Relaxed structures: P-3m1 MgCl2(0001) on Fm-3m Li2O(111)

7 cells of MgCl2(0001) on 9 of Li2O(111), with [1-540] along [10-1]; the film is strained by +1.2% and +1.2% in the plane and −0.6% along its normal. The learned potential PET-MAD placed the film on the substrate, for up to three pairs of terminations. DFT then relaxed up to 6 Å on each side of the interface, with the rest of the substrate held and the rest of the film rigid, and the same atoms of each slab alone.

The interface (56 Cl, 126 Li, 28 Mg and 63 O atoms), relaxed in r2SCAN+rVV10:
273
Lattice="9.6832 0 0 -4.8416 8.3859 0 0 0 53.76" pbc="T T F"
Li 0.002 1.861 7.008
Li 3.23 1.861 7.008
Li 6.457 1.861 7.008
Li -1.612 4.657 7.008
Li 1.616 4.657 7.008
Li 4.844 4.657 7.008
Li -3.226 7.452 7.008
Li 0.002 7.452 7.008
Li 3.23 7.452 7.008
O -1.611 2.794 7.635
O 1.616 2.794 7.635
O 4.844 2.794 7.635
O -3.225 5.589 7.635
O 0.002 5.589 7.635
O 3.23 5.589 7.635
O -4.839 8.385 7.635
O -1.611 8.385 7.635
O 1.616 8.385 7.635
Li 1.618 0.932 8.293
Li 4.846 0.932 8.293
Li 8.074 0.932 8.293
Li 0.004 3.727 8.293
Li 3.232 3.727 8.293
Li 6.46 3.727 8.293
Li -1.61 6.522 8.293
Li 1.618 6.522 8.293
Li 4.846 6.522 8.293
Li 1.614 2.793 9.605
Li 4.842 2.793 9.605
Li 8.07 2.793 9.605
Li 0 5.588 9.605
Li 3.228 5.588 9.605
Li 6.456 5.588 9.605
Li -1.613 8.383 9.605
Li 1.614 8.383 9.605
Li 4.842 8.383 9.605
O 1.619 0.931 10.262
O 4.846 0.931 10.262
O 8.074 0.931 10.262
O 0.005 3.727 10.262
O 3.232 3.727 10.262
O 6.46 3.727 10.262
O -1.609 6.522 10.262
O 1.619 6.522 10.262
O 4.846 6.522 10.262
Li 0.001 1.862 10.909
Li 3.229 1.862 10.909
Li 6.456 1.862 10.909
Li -1.613 4.657 10.909
Li 1.615 4.657 10.909
Li 4.843 4.657 10.909
Li -3.227 7.452 10.909
Li 0.001 7.452 10.909
Li 3.229 7.452 10.909
Li 1.614 0.932 12.214
Li 4.842 0.932 12.214
Li 8.069 0.932 12.214
Li 0 3.727 12.214
Li 3.228 3.727 12.214
Li 6.455 3.727 12.214
Li -1.614 6.522 12.214
Li 1.614 6.522 12.214
Li 4.842 6.522 12.214
O 0 1.863 12.873
O 3.228 1.863 12.873
O 6.455 1.863 12.873
O -1.614 4.659 12.873
O 1.614 4.659 12.873
O 4.842 4.659 12.873
O -3.228 7.454 12.873
O 0 7.454 12.873
O 3.228 7.454 12.873
Li 0 0 13.532
Li 3.228 0 13.532
Li 6.455 0 13.532
Li -1.614 2.795 13.532
Li 1.614 2.795 13.532
Li 4.842 2.795 13.532
Li -3.228 5.591 13.532
Li 0 5.591 13.532
Li 3.228 5.591 13.532
Li 0 1.863 14.85
Li 3.228 1.863 14.85
Li 6.455 1.863 14.85
Li -1.614 4.659 14.85
Li 1.614 4.659 14.85
Li 4.842 4.659 14.85
Li -3.228 7.454 14.85
Li 0 7.454 14.85
Li 3.228 7.454 14.85
O 0 0 15.509
O 3.228 0 15.509
O 6.455 0 15.509
O -1.614 2.795 15.509
O 1.614 2.795 15.509
O 4.842 2.795 15.509
O -3.228 5.591 15.509
O 0 5.591 15.509
O 3.228 5.591 15.509
Li 1.614 0.932 16.167
Li 4.842 0.932 16.167
Li 8.069 0.932 16.167
Li 0 3.727 16.167
Li 3.228 3.727 16.167
Li 6.455 3.727 16.167
Li -1.614 6.522 16.167
Li 1.614 6.522 16.167
Li 4.842 6.522 16.167
Li 0 0 17.485
Li 3.228 0 17.485
Li 6.455 0 17.485
Li -1.614 2.795 17.485
Li 1.614 2.795 17.485
Li 4.842 2.795 17.485
Li -3.228 5.591 17.485
Li 0 5.591 17.485
Li 3.228 5.591 17.485
O 1.614 0.932 18.144
O 4.842 0.932 18.144
O 8.069 0.932 18.144
O 0 3.727 18.144
O 3.228 3.727 18.144
O 6.455 3.727 18.144
O -1.614 6.522 18.144
O 1.614 6.522 18.144
O 4.842 6.522 18.144
Li 0 1.863 18.803
Li 3.228 1.863 18.803
Li 6.455 1.863 18.803
Li -1.614 4.659 18.803
Li 1.614 4.659 18.803
Li 4.842 4.659 18.803
Li -3.228 7.454 18.803
Li 0 7.454 18.803
Li 3.228 7.454 18.803
Li 1.615 0.932 20.115
Li 4.841 0.932 20.115
Li 8.069 0.933 20.115
Li 0.001 3.728 20.115
Li 3.228 3.727 20.115
Li 6.455 3.726 20.115
Li -1.613 6.521 20.115
Li 1.613 6.523 20.115
Li 4.842 6.521 20.115
O 0.001 1.865 20.767
O 3.229 1.863 20.771
O 6.455 1.865 20.771
O -1.613 4.659 20.771
O 1.614 4.659 20.771
O 4.841 4.657 20.771
O -3.227 7.452 20.767
O 0 7.454 20.771
O 3.225 7.454 20.767
Li -0.001 0 21.424
Li 6.453 0.002 21.428
Li -1.612 2.797 21.428
Li 1.617 2.797 21.428
Li 4.842 2.795 21.429
Li 0 5.59 21.432
Li 3.226 5.591 21.428
Li 6.456 5.587 21.428
Li -1.614 8.384 21.428
Li 0.004 1.866 22.74
Li 3.23 1.863 22.748
Li 6.454 1.865 22.748
Li 4.841 4.657 22.748
Li -3.228 7.449 22.739
Li 3.223 7.456 22.741
Li -1.611 4.657 22.752
Li 1.615 4.662 22.752
Li -0.003 7.453 22.751
O -0.001 0 23.385
O 6.455 0.009 23.407
O -1.607 2.798 23.405
O 1.622 2.791 23.406
O 4.842 2.795 23.415
O 0 5.59 23.415
O 3.222 5.595 23.406
O 6.448 5.586 23.407
O -1.615 8.378 23.405
Li 1.615 0.925 24.015
Li 4.838 0.932 24.035
Li 8.074 0.937 24.015
Li 0.009 3.724 24.038
Li 3.23 3.729 24.034
Li 6.457 3.724 24.034
Li -1.621 6.516 24.039
Li 1.611 6.531 24.039
Li 4.835 6.524 24.016
Cl 3.485 1.188 26.75
Cl 6.942 2.378 26.75
Cl 4.182 4.778 26.749
Cl 0.712 3.579 26.755
Cl -2.044 5.982 26.754
Cl 1.415 7.168 26.754
Cl -4.813 8.372 26.768
Mg 7.637 0.384 28.12
Mg 1.41 1.583 28.121
Mg 4.87 2.781 28.101
Mg -1.354 3.978 28.109
Mg 2.103 5.179 28.109
Mg 5.562 6.376 28.12
Mg -0.664 7.572 28.109
Cl 5.559 0.783 29.461
Cl -0.667 1.984 29.471
Cl 2.795 3.184 29.46
Cl 6.255 4.377 29.46
Cl 0.028 5.577 29.466
Cl 3.486 6.77 29.47
Cl -2.734 7.974 29.47
Cl 3.49 1.18 32.547
Cl 6.949 2.378 32.547
Cl 0.724 3.576 32.547
Cl 4.182 4.774 32.547
Cl -2.043 5.972 32.547
Cl 1.415 7.17 32.547
Cl -4.81 8.368 32.547
Mg 7.64 0.382 33.897
Mg 1.415 1.58 33.897
Mg 4.873 2.778 33.897
Mg -1.351 3.976 33.897
Mg 2.107 5.174 33.897
Mg 5.565 6.372 33.897
Mg -0.66 7.57 33.897
Cl 5.564 0.781 35.246
Cl -0.661 1.979 35.246
Cl 2.797 3.177 35.246
Cl 6.256 4.375 35.246
Cl 0.031 5.573 35.246
Cl 3.489 6.771 35.246
Cl -2.736 7.969 35.246
Cl 3.49 1.18 38.355
Cl 6.949 2.378 38.355
Cl 0.724 3.576 38.355
Cl 4.182 4.774 38.355
Cl -2.043 5.972 38.355
Cl 1.415 7.17 38.355
Cl -4.81 8.368 38.355
Mg 7.64 0.382 39.704
Mg 1.415 1.58 39.704
Mg 4.873 2.778 39.704
Mg -1.351 3.976 39.704
Mg 2.107 5.174 39.704
Mg 5.565 6.372 39.704
Mg -0.66 7.57 39.704
Cl 5.564 0.781 41.054
Cl -0.661 1.979 41.054
Cl 2.797 3.177 41.054
Cl 6.256 4.375 41.054
Cl 0.031 5.573 41.054
Cl 3.489 6.771 41.054
Cl -2.736 7.969 41.054
Cl 3.488 1.176 44.142
Cl 6.946 2.374 44.142
Cl 0.721 3.572 44.142
Cl 4.179 4.77 44.142
Cl -2.045 5.968 44.142
Cl 1.413 7.166 44.142
Cl -4.812 8.364 44.142
Mg 7.636 0.378 45.489
Mg 1.411 1.576 45.489
Mg 4.869 2.774 45.489
Mg -1.355 3.972 45.489
Mg 2.103 5.17 45.489
Mg 5.561 6.368 45.489
Mg -0.664 7.566 45.489
Cl 5.563 0.778 46.851
Cl -0.662 1.976 46.851
Cl 2.796 3.174 46.851
Cl 6.255 4.372 46.851
Cl 0.03 5.57 46.851
Cl 3.488 6.768 46.851
Cl -2.737 7.966 46.851

The strained slab of P-3m1 MgCl2(0001) alone (56 Cl and 28 Mg atoms), relaxed in r2SCAN+rVV10:
84
Lattice="9.6832 0 0 -4.8416 8.3859 0 0 0 33.6" pbc="T T F"
Cl 3.494 1.175 6.758
Cl 6.952 2.374 6.756
Cl 0.727 3.569 6.759
Cl 4.186 4.772 6.758
Cl -2.037 5.966 6.76
Cl 1.418 7.166 6.759
Cl -4.804 8.363 6.758
Mg 7.644 0.378 8.116
Mg 1.419 1.575 8.117
Mg 4.876 2.775 8.116
Mg -1.349 3.971 8.118
Mg 2.109 5.171 8.116
Mg 5.569 6.369 8.117
Mg -0.657 7.567 8.117
Cl 5.571 0.778 9.464
Cl -0.653 1.976 9.467
Cl 2.803 3.173 9.464
Cl 6.261 4.371 9.465
Cl 0.035 5.569 9.462
Cl 3.496 6.766 9.464
Cl -2.73 7.965 9.464
Cl 3.501 1.173 12.54
Cl 6.959 2.371 12.54
Cl 0.734 3.569 12.54
Cl 4.193 4.767 12.54
Cl -2.032 5.965 12.54
Cl 1.426 7.163 12.54
Cl -4.799 8.361 12.54
Mg 7.651 0.375 13.889
Mg 1.426 1.573 13.889
Mg 4.884 2.771 13.889
Mg -1.341 3.969 13.889
Mg 2.118 5.167 13.889
Mg 5.576 6.365 13.889
Mg -0.649 7.563 13.889
Cl 5.575 0.774 15.239
Cl -0.65 1.972 15.239
Cl 2.808 3.17 15.239
Cl 6.266 4.368 15.239
Cl 0.042 5.566 15.239
Cl 3.5 6.764 15.239
Cl -2.725 7.962 15.239
Cl 3.501 1.173 18.348
Cl 6.959 2.371 18.348
Cl 0.734 3.569 18.348
Cl 4.193 4.767 18.348
Cl -2.032 5.965 18.348
Cl 1.426 7.163 18.348
Cl -4.799 8.361 18.348
Mg 7.651 0.375 19.697
Mg 1.426 1.573 19.697
Mg 4.884 2.771 19.697
Mg -1.341 3.969 19.697
Mg 2.118 5.167 19.697
Mg 5.576 6.365 19.697
Mg -0.649 7.563 19.697
Cl 5.575 0.774 21.047
Cl -0.65 1.972 21.047
Cl 2.808 3.17 21.047
Cl 6.266 4.368 21.047
Cl 0.042 5.566 21.047
Cl 3.5 6.764 21.047
Cl -2.725 7.962 21.047
Cl 3.499 1.169 24.134
Cl 6.957 2.367 24.134
Cl 0.732 3.565 24.134
Cl 4.19 4.763 24.134
Cl -2.035 5.961 24.134
Cl 1.424 7.159 24.134
Cl -4.801 8.357 24.134
Mg 7.647 0.371 25.482
Mg 1.422 1.569 25.482
Mg 4.88 2.767 25.482
Mg -1.345 3.965 25.482
Mg 2.113 5.163 25.482
Mg 5.572 6.361 25.482
Mg -0.653 7.559 25.482
Cl 5.574 0.771 26.844
Cl -0.651 1.969 26.844
Cl 2.807 3.167 26.844
Cl 6.265 4.365 26.844
Cl 0.04 5.563 26.844
Cl 3.499 6.761 26.844
Cl -2.726 7.959 26.844
